Relaxed structures from a DFT study of these cases:
- pinacolborane adsorbed on amorphous SiO2 with 4.1 OH per nm²
- the reaction O-H* + HBpin → O-B(pin)* + H2 (HBpin = pinacolborane) on amorphous SiO2 with 4.1 OH per nm²

They can include metastable forms and reference structures, such as a clean host or a free molecule. Learned potentials proposed many of the starting structures, and made any amorphous part.

A slab (BC6H23O62Si29), relaxed in r2SCAN+rVV10 with the first 34 atoms held:
121
Lattice="12.0481 0 0 -0.1842 12.0409 0 0 0 30" pbc="T T F"
H 6.495 8.504 6
H 1.397 2.37 6.221
H 5.891 4.253 6.189
H 11.44 11.547 6.236
O 0.269 11.59 6.618
O 0.771 2.226 6.933
O 8.161 3.645 7.092
H 10.634 4.226 7.212
Si 6.606 3.958 7.436
Si 6.571 8.685 7.449
Si 0.771 0.764 7.654
O 7.192 10.182 7.744
H 2.94 4.14 7.884
Si 9.444 3.98 8.027
O 5.941 2.668 8.148
O 7.549 7.546 8.092
O 5.076 8.57 8.086
O 2.237 0.405 8.21
O 6.488 5.182 8.481
O 9.145 0.083 8.704
O 11.695 0.874 8.784
O 9.067 5.368 8.81
O 3.884 10.753 8.875
O 9.703 2.679 8.951
Si 7.654 6.183 8.968
Si 7.948 10.878 9
Si 3.326 0.06 9.346
Si 10.2 1.178 9.301
Si 4.285 9.267 9.312
O 8.806 9.659 9.647
O 2.968 8.441 9.835
O 6.863 11.426 10.101
O 5.329 9.28 10.562
O 2.308 11.819 10.685
Si 3.016 4.293 9.329
O 3.018 5.89 9.457
O 4.471 1.164 9.659
Si 5.365 2.513 9.666
O 4.385 3.746 9.989
O 1.807 3.591 10.151
O 7.327 6.399 10.545
Si 2.849 7.019 10.568
O 6.536 2.624 10.795
O 10.345 1.091 10.901
Si 9.197 9.477 11.216
O 1.403 6.784 11.267
O 11.73 3.277 11.543
O 10.684 9.986 11.509
O 4.128 7.032 11.579
Si 1.297 3.31 11.666
O 9 7.956 11.716
Si 7.102 11.483 11.715
O 9.047 3.18 11.761
Si 10.456 2.359 11.913
Si 4.949 8.408 11.91
Si 7.613 2.439 11.995
Si 7.649 7.097 11.956
Si 2 0.281 12.137
O 7.945 0.863 12.06
O 8.169 10.35 12.092
O 1.944 1.915 12.216
O 0.327 11.778 12.357
O 6.397 7.994 12.482
O 1.7 4.573 12.635
Si 1.183 6.12 12.736
O 5.857 11.307 12.736
Si 11.417 10.58 12.822
O 3.967 9.26 12.859
O 7.931 6.096 13.214
O 11.718 6.142 13.338
O 2.75 11.623 13.267
O 10.723 1.825 13.4
O 0.221 9.322 13.385
O 7.132 2.817 13.496
O 1.966 7.178 13.703
O 10.363 11.236 13.877
Si 3.367 10.289 13.959
Si 1.173 8.454 14.37
Si 5.956 11.319 14.394
Si 10.29 0.693 14.477
Si 8.249 6.588 14.715
O 8.766 1.066 14.85
Si 7.373 1.901 14.844
O 9.761 7.135 14.833
H 7.258 9.539 14.823
O 6.208 0.794 14.916
Si 11.265 6.533 14.863
O 2.291 9.492 14.889
O 4.56 10.716 14.939
O 7.218 10.501 14.952
O 7.215 7.757 15.183
O 0.177 7.735 15.437
O 11.25 0.78 15.782
O 11.376 5.197 15.759
O 8.135 5.374 15.817
H 7.421 3.784 15.925
O 7.249 2.856 16.133
H 7.025 7.775 16.129
H 11.333 1.643 16.191
H 10.815 5.102 16.544
B 8.39 5.655 17.133
O 9.466 5.143 17.81
O 7.637 6.536 17.856
H 10.196 7.716 17.903
H 11.519 6.647 18.378
C 10.57 7.075 18.704
C 9.595 5.955 19.032
C 8.127 6.46 19.236
H 8.5 8.593 19.257
H 7.325 4.461 19.496
H 10.761 7.696 19.579
H 11.147 4.773 19.91
C 7.242 5.45 19.949
H 6.205 5.775 19.872
C 8.01 7.832 19.862
H 6.959 8.098 19.966
C 10.124 5.072 20.139
H 9.521 4.175 20.258
H 8.459 7.833 20.857
H 7.505 5.376 21.005
H 10.136 5.619 21.084

A slab (BC6H23O62Si29), relaxed in r2SCAN+rVV10 with the first 34 atoms held:
121
Lattice="12.0481 0 0 -0.1842 12.0409 0 0 0 30" pbc="T T F"
H 6.495 8.504 6
H 1.397 2.37 6.221
H 5.891 4.253 6.189
H 11.44 11.547 6.236
O 0.269 11.59 6.618
O 0.771 2.226 6.933
O 8.161 3.645 7.092
H 10.634 4.226 7.212
Si 6.606 3.958 7.436
Si 6.571 8.685 7.449
Si 0.771 0.764 7.654
O 7.192 10.182 7.744
H 2.94 4.14 7.884
Si 9.444 3.98 8.027
O 5.941 2.668 8.148
O 7.549 7.546 8.092
O 5.076 8.57 8.086
O 2.237 0.405 8.21
O 6.488 5.182 8.481
O 9.145 0.083 8.704
O 11.695 0.874 8.784
O 9.067 5.368 8.81
O 3.884 10.753 8.875
O 9.703 2.679 8.951
Si 7.654 6.183 8.968
Si 7.948 10.878 9
Si 3.326 0.06 9.346
Si 10.2 1.178 9.301
Si 4.285 9.267 9.312
O 8.806 9.659 9.647
O 2.968 8.441 9.835
O 6.863 11.426 10.101
O 5.329 9.28 10.562
O 2.308 11.819 10.685
Si 3.009 4.291 9.328
O 2.997 5.888 9.452
O 4.47 1.166 9.66
Si 5.363 2.518 9.67
O 4.382 3.751 9.986
O 1.805 3.578 10.148
O 7.318 6.42 10.537
Si 2.84 7.016 10.565
O 6.519 2.631 10.819
O 10.326 1.085 10.903
Si 9.206 9.481 11.214
O 1.398 6.786 11.271
O 11.725 3.263 11.538
O 10.693 9.989 11.508
O 4.13 7.019 11.565
Si 1.293 3.302 11.663
O 8.998 7.965 11.717
Si 7.099 11.473 11.713
O 9.033 3.172 11.766
Si 10.444 2.356 11.912
Si 4.944 8.398 11.9
Si 7.596 2.445 12.021
Si 7.652 7.096 11.956
Si 2.004 0.276 12.141
O 7.901 0.862 12.097
O 8.191 10.366 12.09
O 1.947 1.91 12.219
O 0.331 11.778 12.367
O 6.384 7.979 12.496
O 1.696 4.567 12.628
Si 1.173 6.114 12.737
O 5.852 11.229 12.714
Si 11.419 10.577 12.829
O 3.947 9.232 12.851
O 7.946 6.063 13.168
O 11.714 6.132 13.343
O 2.757 11.612 13.268
O 10.711 1.827 13.4
O 0.219 9.318 13.388
O 7.15 2.826 13.54
O 1.962 7.167 13.707
O 10.369 11.238 13.888
Si 3.358 10.265 13.955
Si 1.159 8.438 14.376
Si 5.959 11.268 14.368
Si 10.308 0.697 14.487
Si 8.246 6.482 14.707
O 6.188 0.767 14.823
Si 7.377 1.852 14.844
O 8.788 1.071 14.894
Si 11.277 6.481 14.89
O 9.751 7.011 14.891
O 2.283 9.478 14.889
H 7.359 9.551 14.92
O 4.572 10.66 14.929
O 7.241 10.514 14.956
H 6.372 7.591 15.19
O 7.322 7.74 15.202
O 0.16 7.721 15.434
O 7.954 5.203 15.636
O 11.289 0.808 15.773
O 11.473 5.156 15.78
H 11.42 1.692 16.125
O 7.27 2.669 16.241
H 6.427 3.076 16.455
H 10.809 4.953 16.466
B 8.161 4.9 16.941
O 9.418 4.658 17.457
O 7.181 4.92 17.895
H 8.483 2.321 18.31
H 10.234 2.407 18.512
C 9.28 2.756 18.91
C 9.251 4.276 18.859
H 8.511 6.946 18.977
C 7.843 4.891 19.192
H 11.336 4.388 19.337
H 10.497 5.935 19.493
C 10.404 4.861 19.648
H 6.82 3.066 19.74
C 7.921 6.337 19.664
H 6.912 6.747 19.696
H 9.195 2.4 19.938
C 7.006 4.06 20.142
H 6.047 4.553 20.306
H 10.269 4.67 20.714
H 8.358 6.409 20.66
H 7.507 3.961 21.107
